Relaxed surfaces of ThSr2Cu3ZnK (P3m1)

Miller indices refer to the conventional cell with roughly a = 4.4 Å, c = 15.3 Å. A slab's termination, or an adsorbate's site, needn't be the most stable one. Unless it was free, the lattice is the bulk crystal's, which may come from another functional.

A (0001) slab (3 Cu, 1 K, 2 Sr, 1 Th and 1 Zn atoms), relaxed in r2SCAN+rVV10 with the first 4 atoms held:
8
Lattice="4.3347 0 0 -2.1674 3.754 0 0 0 27.1494" pbc="T T F"
Sr 0 0 11.72
Cu 2.167 1.251 13.743
Cu 0 2.503 13.728
Th 0 0 15.455
K 2.167 1.251 7.896
Zn 2.167 1.251 17.315
Cu 0 2.503 17.261
Sr 0 0 19.298

A (11-24) slab (18 Cu, 6 K, 12 Sr, 6 Th and 6 Zn atoms), relaxed in r2SCAN+rVV10 with the first 20 atoms held:
48
Lattice="7.508 0 0 0 17.7409 0 0 0 28.8179" pbc="T T F"
Zn 1.251 14.024 12.447
Cu 6.257 13.978 12.422
Cu 2.503 9.848 12.593
Cu 5.005 9.861 12.6
Th 0 11.355 13.437
Sr 3.754 15.803 13.444
K 5.005 2.567 13.483
Sr 3.754 7.037 13.503
Cu 2.503 12.919 14.313
Zn 5.005 12.964 14.338
Cu 1.251 8.802 14.491
Cu 6.257 8.789 14.484
Th 3.754 10.296 15.328
Sr 0 14.744 15.335
K 1.251 1.508 15.374
Sr 0 5.978 15.394
Zn 1.251 11.905 16.229
Cu 6.257 11.86 16.204
Cu 2.503 7.73 16.375
Cu 5.005 7.743 16.382
K 1.175 6.215 7.391
Sr 7.489 10.362 7.904
Cu 2.547 12.244 9.032
Cu 4.978 12.262 9.052
K 4.97 4.868 9.486
Sr 3.745 9.253 9.695
Th 0.023 13.421 9.794
Zn 4.952 14.881 10.36
Cu 2.531 14.727 10.457
Cu 1.244 10.937 10.704
Cu 6.257 10.936 10.698
Sr 0.039 16.781 11.365
K 1.257 3.679 11.477
Sr 0.003 8.099 11.579
Th 3.753 12.372 11.662
Th 7.496 9.287 17.106
Sr 3.779 4.972 17.238
Sr 3.738 13.647 17.23
K 5.043 0.208 17.732
Cu 2.492 10.728 18.133
Zn 4.977 10.873 18.137
Cu 6.333 6.925 18.316
Cu 1.248 6.986 18.347
Th 3.818 8.204 18.965
Sr 0.018 12.466 19.152
Cu 6.264 9.526 19.764
Zn 1.178 9.332 19.915
Sr 3.737 11.17 21.019

A (11-24) slab (27 Cu, 9 K, 18 Sr, 9 Th and 9 Zn atoms), relaxed in r2SCAN+rVV10 with the first 20 atoms held:
72
Lattice="7.508 0 0 0 17.7409 0 0 0 34.4908" pbc="T T F"
Th 3.754 10.296 15.328
Sr 0 14.744 15.335
K 1.251 1.508 15.374
Sr 0 5.978 15.394
Zn 1.251 11.905 16.229
Cu 6.257 11.86 16.204
Cu 2.503 7.73 16.375
Cu 5.005 7.743 16.382
Th 0 9.236 17.219
Sr 3.754 13.685 17.226
K 5.005 0.448 17.265
Sr 3.754 4.919 17.284
Cu 2.503 10.801 18.095
Zn 5.005 10.846 18.12
Cu 1.251 6.684 18.273
Cu 6.257 6.67 18.266
Th 3.754 8.177 19.11
Sr 0 12.626 19.117
Sr 0 3.86 19.175
K 1.251 17.13 19.156
K 1.208 6.152 7.339
Sr 7.484 10.286 7.911
Cu 2.565 12.157 9.098
Cu 4.982 12.202 9.131
K 5.012 4.809 9.426
Sr 3.746 9.156 9.708
Th 0.046 13.302 9.887
Zn 4.928 14.729 10.285
Cu 2.521 14.646 10.47
Cu 1.245 10.799 10.712
Cu 6.252 10.815 10.713
Sr 0.015 16.761 11.24
K 1.314 3.625 11.437
Sr 0.001 7.997 11.58
Th 3.732 12.283 11.745
Cu 6.253 13.99 12.402
Zn 1.232 14.086 12.516
Cu 2.495 9.725 12.595
Cu 5.003 9.737 12.597
Sr 3.791 15.835 13.259
K 5.065 2.559 13.395
Th 7.5 11.31 13.425
Sr 3.758 6.973 13.514
Cu 2.5 12.982 14.361
Zn 5.02 13.024 14.386
Cu 6.267 8.746 14.48
Cu 1.24 8.757 14.488
Zn 1.239 9.796 20.014
Cu 6.262 9.768 19.993
Cu 2.496 5.577 20.093
Cu 5.009 5.585 20.106
Th 7.495 7.122 21.004
Sr 3.731 11.585 21.007
Sr 3.77 2.79 21.115
K 5.047 15.967 21.285
Cu 2.491 8.78 21.918
Zn 5.012 8.828 21.935
Cu 1.257 4.526 21.991
Cu 6.268 4.523 21.998
Th 3.738 6.173 22.698
Sr 7.488 10.546 22.93
Sr 0.042 1.798 22.95
K 1.338 14.8 23.487
Cu 6.239 7.642 23.816
Zn 1.22 7.784 23.826
Cu 2.584 3.861 23.991
Cu 4.995 3.877 23.989
Th 0.046 5.1 24.542
Sr 3.769 9.326 24.87
Cu 2.506 6.347 25.372
Zn 4.916 6.195 25.532
Sr 7.494 7.985 26.72

A (0001) slab (3 Cu, 1 K, 2 Sr, 1 Th and 1 Zn atoms), relaxed in r2SCAN+rVV10 with the first 4 atoms held:
8
Lattice="4.3347 0 0 -2.1674 3.754 0 0 0 27.1886" pbc="T T F"
Th 0 0 11.545
Cu 0 2.503 13.338
Zn 2.167 1.251 13.39
Sr 0 0 15.43
Sr 0 0 7.859
Cu 2.167 1.251 9.818
Cu 0 2.503 9.8
K 2.167 1.251 19.28

A (11-22) slab (15 Cu, 5 K, 10 Sr, 5 Th and 5 Zn atoms), relaxed in r2SCAN+rVV10 with the first 14 atoms held:
40
Lattice="7.508 0 0 0 16.0739 0 0 0 26.0231" pbc="T T F"
Cu 6.257 16.012 11.388
Zn 1.251 16.062 11.402
Sr 3.754 1.953 11.952
Sr 0 10.105 11.984
Cu 2.503 12.038 12.526
Cu 5.005 12.053 12.53
K 1.251 5.755 13.017
Th 0 13.701 12.991
Cu 2.503 15.428 13.475
Zn 5.005 15.478 13.489
Sr 0 1.368 14.039
Sr 3.754 9.52 14.071
Cu 1.251 11.468 14.617
Cu 6.257 11.454 14.613
Sr 0.006 11.396 7.89
K 1.19 7.085 8.423
Cu 2.556 13.533 8.503
Cu 4.985 13.529 8.517
Th 0.028 14.858 8.947
Zn 4.948 0.329 9.184
Cu 2.533 0.2 9.306
Sr 0.039 2.402 9.745
Sr 3.747 10.763 9.879
Cu 1.241 12.677 10.439
Cu 6.271 12.663 10.431
K 4.966 6.37 10.763
Th 3.757 14.261 11.028
Th 3.743 13.133 14.952
K 4.872 5.119 15.276
Cu 6.253 14.743 15.608
Zn 1.225 14.901 15.588
Sr 0.031 8.983 16.106
Sr 3.783 0.646 16.226
Cu 2.585 11.151 16.706
Cu 5.007 11.185 16.71
Th 0.065 12.514 17.028
Cu 2.516 13.961 17.481
K 1.04 4.269 17.594
Zn 4.931 13.833 17.673
Sr 7.499 15.926 18.287

A (11-20) slab (15 Cu, 5 K, 10 Sr, 5 Th and 5 Zn atoms), relaxed in r2SCAN+rVV10 with the first 8 atoms held:
40
Lattice="7.508 0 0 0 15.4784 0 0 0 24.2895" pbc="T T F"
Cu 2.503 1.757 12.145
Zn 5.005 1.809 12.145
Sr 0 3.849 12.145
K 5.005 7.798 12.145
Sr 0 11.707 12.145
Cu 2.503 13.715 12.145
Cu 5.005 13.73 12.145
Th 0 15.442 12.145
K 4.775 7.785 7.363
Zn 4.945 1.401 7.679
Sr 0.005 3.624 7.664
Cu 2.532 1.475 7.896
Sr 0.023 11.788 7.856
Cu 2.593 14.01 7.871
Cu 5.015 14.076 7.873
Th 0.084 15.429 7.937
K 1.088 7.73 9.782
Cu 6.263 1.691 9.915
Sr 3.803 3.775 9.85
Sr 3.778 11.747 9.932
Zn 1.231 1.852 9.974
Cu 1.254 13.728 9.969
Cu 6.281 13.749 9.959
Th 3.742 15.441 10.099
Th 3.742 15.441 14.19
Zn 1.231 1.852 14.316
Cu 1.254 13.728 14.321
Cu 6.281 13.749 14.33
Cu 6.263 1.691 14.374
Sr 3.803 3.775 14.439
Sr 3.778 11.747 14.357
K 1.088 7.73 14.507
Cu 2.532 1.475 16.394
Sr 0.023 11.788 16.434
Cu 2.593 14.01 16.418
Cu 5.015 14.076 16.416
Th 0.084 15.429 16.353
Zn 4.945 1.401 16.61
Sr 0.005 3.624 16.626
K 4.775 7.785 16.927

A (11-24) slab (18 Cu, 6 K, 12 Sr, 6 Th and 6 Zn atoms), relaxed in r2SCAN+rVV10 with the first 20 atoms held:
48
Lattice="7.508 0 0 0 17.7409 0 0 0 28.7982" pbc="T T F"
Zn 1.251 14.024 12.428
Cu 6.257 13.978 12.402
Cu 2.503 9.848 12.573
Cu 5.005 9.861 12.581
Th 0 11.355 13.417
Sr 3.754 15.803 13.424
K 5.005 2.567 13.463
Sr 3.754 7.037 13.483
Cu 2.503 12.919 14.293
Zn 5.005 12.964 14.319
Cu 1.251 8.802 14.471
Cu 6.257 8.789 14.464
Th 3.754 10.296 15.308
Sr 0 14.744 15.315
K 1.251 1.508 15.354
Sr 0 5.978 15.374
Zn 1.251 11.905 16.21
Cu 6.257 11.86 16.184
Cu 2.503 7.73 16.355
Cu 5.005 7.743 16.362
Sr 7.453 10.221 7.922
K 5.196 5.182 9.013
Cu 2.539 12.168 9.009
Cu 4.975 12.203 9.026
Sr 3.725 9.232 9.72
Th 0.026 13.378 9.758
Zn 4.956 14.849 10.326
Cu 2.528 14.71 10.431
Cu 1.23 10.9 10.682
Cu 6.251 10.905 10.676
K 1.361 3.756 11.339
Sr 0.032 16.757 11.331
Sr 7.493 8.09 11.598
Th 3.75 12.367 11.644
Th 7.495 9.281 17.086
Sr 3.771 4.97 17.233
Sr 3.745 13.661 17.225
K 5.037 0.328 17.443
Cu 2.49 10.697 18.094
Zn 4.973 10.857 18.109
Cu 6.331 6.922 18.301
Cu 1.249 6.98 18.329
Th 3.817 8.193 18.953
Sr 0.015 12.433 19.131
Cu 6.256 9.517 19.743
K 1.301 16.646 19.658
Zn 1.171 9.308 19.892
Sr 3.697 11.233 20.964

A (11-23) slab (18 Cu, 6 K, 12 Sr, 6 Th and 6 Zn atoms), relaxed in r2SCAN+rVV10 with the first 20 atoms held:
48
Lattice="7.508 0 0 3.754 16.7887 0 0 0 28.5621" pbc="T T F"
Zn 8.759 15.099 11.969
K 1.251 4.671 12.29
Cu 2.503 10.966 12.584
Cu 5.005 10.98 12.59
Sr 7.508 0.191 12.759
Th 7.508 12.558 13.253
Sr 3.754 8.276 13.805
Cu 10.011 14.212 13.947
Zn 5.005 14.259 13.968
K 5.005 3.831 14.289
Cu 6.257 10.127 14.582
Cu 8.759 10.141 14.588
Sr 7.508 16.14 14.757
Th 3.754 11.719 15.251
Sr 7.508 7.436 15.803
Cu 6.257 13.372 15.946
Zn 8.759 13.42 15.966
K 1.251 2.992 16.287
Cu 2.503 9.287 16.58
Cu 5.005 9.301 16.586
K 8.735 6.63 7.919
Sr 7.511 10.904 7.888
Cu 10.08 12.913 8.77
Cu 5 12.965 8.792
Th 7.567 14.197 9.372
Sr 3.758 10.04 9.782
Zn 4.959 15.679 9.753
Cu 10.047 15.596 9.924
K 4.998 5.635 10.132
Sr 3.775 0.924 10.585
Cu 6.269 11.848 10.583
Cu 8.762 11.837 10.588
Th 3.76 13.369 11.372
Sr 7.514 9.114 11.782
Cu 6.268 15.04 11.893
Sr 3.744 15.289 16.78
Th 7.494 10.911 17.126
Sr 3.779 6.643 17.749
Cu 9.999 12.435 17.974
Zn 4.973 12.598 17.972
Cu 6.335 8.708 18.605
Cu 8.759 8.765 18.627
K 4.992 1.887 18.772
Sr 7.53 14.286 18.808
Th 3.819 10.04 19.108
Cu 6.259 11.446 19.741
Zn 8.681 11.258 19.913
Sr 3.706 13.274 20.776

A (10-13) slab (12 Cu, 4 K, 8 Sr, 4 Th and 4 Zn atoms), relaxed in r2SCAN+rVV10 with the first 16 atoms held:
32
Lattice="4.3347 0 0 2.1674 19.1419 0 0 0 29.4861" pbc="T T F"
Cu 2.167 13.201 12.351
Sr 4.335 15.628 12.57
Cu 4.335 8.145 13.315
Th 2.167 10.278 13.32
Zn 4.335 12.506 13.393
K 4.335 0.416 13.881
Sr 4.335 5.05 14.158
Cu 2.167 7.422 14.336
Cu 4.335 10.992 15.386
Sr 2.167 13.419 15.605
Cu 2.167 5.937 16.351
Th 4.335 8.07 16.355
Zn 2.167 10.298 16.429
K 4.335 17.349 16.917
Sr 2.167 2.841 17.193
Cu 4.335 5.213 17.372
K 4.335 5.37 7.422
Sr 4.335 9.641 8.076
Cu 2.167 12.164 8.631
Zn 2.167 14.425 10.054
Cu 2.167 10.291 10.258
Th 4.335 12.358 10.477
K 2.167 2.68 10.625
Sr 2.167 7.229 11.084
Cu 4.335 9.536 11.261
Cu 2.167 8.94 18.524
Sr 4.335 11.272 18.659
Th 2.167 6.067 19.191
Zn 4.335 8.258 19.53
Cu 4.335 4.187 19.593
Cu 4.335 6.289 21.083
Sr 2.167 8.671 21.787

A (22-43) slab (30 Cu, 10 K, 20 Sr, 10 Th and 10 Zn atoms), relaxed in r2SCAN+rVV10 with the first 31 atoms held:
80
Lattice="7.508 0 0 3.754 31.6323 0 0 0 26.7311" pbc="T T F"
Cu 5.005 28.585 11.407
Cu 10.011 28.57 11.404
Sr 3.754 18.469 11.497
Th 7.508 30.26 11.759
Zn 1.251 0.434 12.139
Cu 6.257 0.383 12.128
Sr 7.508 10.566 12.052
K 8.759 22.333 12.309
Cu 2.503 12.531 12.465
Cu 5.005 12.546 12.468
Sr 3.754 2.43 12.558
Th 7.508 14.222 12.82
Sr 3.754 26.16 13.113
Cu 2.503 15.976 13.188
Zn 5.005 16.027 13.199
K 1.251 6.295 13.37
Cu 6.257 28.125 13.525
Cu 8.759 28.14 13.529
Sr 7.508 18.023 13.618
Th 3.754 29.815 13.88
Sr 3.754 10.121 14.173
Cu 6.257 31.57 14.249
Zn 8.759 31.621 14.26
K 5.005 21.888 14.43
Cu 6.257 12.086 14.586
Cu 8.759 12.101 14.589
Sr 7.508 1.984 14.679
Th 3.754 13.776 14.941
Sr 7.508 25.714 15.234
Cu 6.257 15.531 15.31
Zn 8.759 15.582 15.32
K 8.496 23.651 7.685
Sr 7.503 11.604 7.875
Cu 2.568 13.742 8.36
Cu 4.995 13.809 8.376
K 1.176 7.336 8.706
Th 7.571 15.124 8.721
Zn 4.939 16.626 8.812
Sr 3.8 27.124 8.932
Cu 2.529 16.598 9.005
Sr 7.524 18.802 9.243
Cu 8.742 29.233 9.377
Cu 6.294 29.309 9.365
Th 3.752 30.671 9.792
Zn 4.944 0.686 9.868
Sr 3.753 11.094 9.903
Cu 2.512 0.531 10.001
K 4.86 22.748 9.969
Sr 7.556 2.732 10.323
Cu 6.266 13.036 10.336
Cu 8.749 13.016 10.343
Th 3.734 14.66 10.84
Cu 6.256 16.416 11.02
Sr 7.511 26.647 10.965
K 4.959 6.752 11.079
Zn 8.733 16.541 11.102
Cu 5.001 27.661 15.636
K 4.873 5.814 15.673
Cu 10.026 27.686 15.653
Sr 3.777 17.491 15.826
Th 7.492 29.372 15.858
Sr 7.538 9.73 16.252
Cu 10.011 31.015 16.414
Zn 4.983 31.188 16.388
Cu 2.554 11.893 16.725
Cu 4.999 11.898 16.711
Sr 3.791 1.401 16.913
Th 7.539 13.338 16.912
K 8.595 21.309 16.969
Cu 2.513 14.815 17.324
Sr 3.766 25.318 17.289
Zn 4.948 14.789 17.524
Cu 6.344 27.49 17.734
Cu 8.763 27.562 17.754
Sr 7.526 16.853 17.926
K 1.04 5.098 18.043
Th 3.839 28.888 17.975
Cu 6.281 30.371 18.333
Zn 8.694 30.232 18.533
Sr 7.5 0.738 19.026

A (01-13) slab (12 Cu, 4 K, 8 Sr, 4 Th and 4 Zn atoms), relaxed in r2SCAN+rVV10 with the first 18 atoms held:
32
Lattice="4.3347 0 0 -2.1674 19.1419 0 0 0 30.4979" pbc="T T F"
Cu 0 18.452 12.123
Sr 2.167 16.093 12.293
Cu 0 0.059 13.126
Th 2.167 2.179 13.131
Cu 0 4.366 13.088
K 0 12.195 13.581
Sr 0 7.529 13.881
Zn 2.167 5.144 14.069
Cu 0 1.519 15.159
Sr 0 18.301 15.328
Cu 2.167 6.574 16.123
Cu 2.167 2.268 16.162
Th 0 4.388 16.167
K 2.167 14.404 16.617
Sr 2.167 9.738 16.917
Zn 0 7.352 17.105
Cu 2.167 3.728 18.195
Sr 0 1.368 18.364
Sr 0 2.778 7.792
Zn 2.167 0.191 8.195
Cu 0 17.386 9.918
Cu 2.167 2.193 9.999
Th 0 0.12 10.286
Sr 2.167 5.309 10.802
Zn 0 3.041 10.971
Th 2.167 6.512 19.026
Cu 0 4.456 19.207
Cu 0 8.392 19.353
K 0 16.726 19.808
Cu 0 6.294 20.885
Sr 2.167 3.766 21.39
K 0 0.146 22.907
